Relaxed crystal structures

ZnMnTe2 (P4/nmm), relaxed in r2SCAN+rVV10:
{"group": "P4/nmm", "origin": 1, "cell": {"a": 4.285, "c": 12.238}, "sites": [["Mn", "2a", 0, 0, 0], ["Zn", "2b", 0, 0, 0.5], ["Te", "2c", 0, 0.5, 0.1358], ["Te", "2c", 0, 0.5, 0.6343]]}

MnGeTe2 (P4/nmm), relaxed in r2SCAN+rVV10:
{"group": "P4/nmm", "origin": 1, "cell": {"a": 4.245, "c": 12.57}, "sites": [["Mn", "2a", 0, 0, 0], ["Ge", "2c", 0, 0.5, 0.4051], ["Te", "2c", 0, 0.5, 0.1333], ["Te", "2c", 0, 0.5, 0.6217]]}

MnGeTe2 (Pmn21), relaxed in r2SCAN+rVV10:
{"group": "Pmn2_1", "cell": {"a": 4.229, "b": 12.555, "c": 4.322}, "sites": [["Mn", "2a", 0, 0.0023, 0], ["Ge", "2a", 0, 0.4037, 0.4353], ["Te", "2a", 0, 0.1324, 0.5], ["Te", "2a", 0, 0.6208, 0.5014]]}
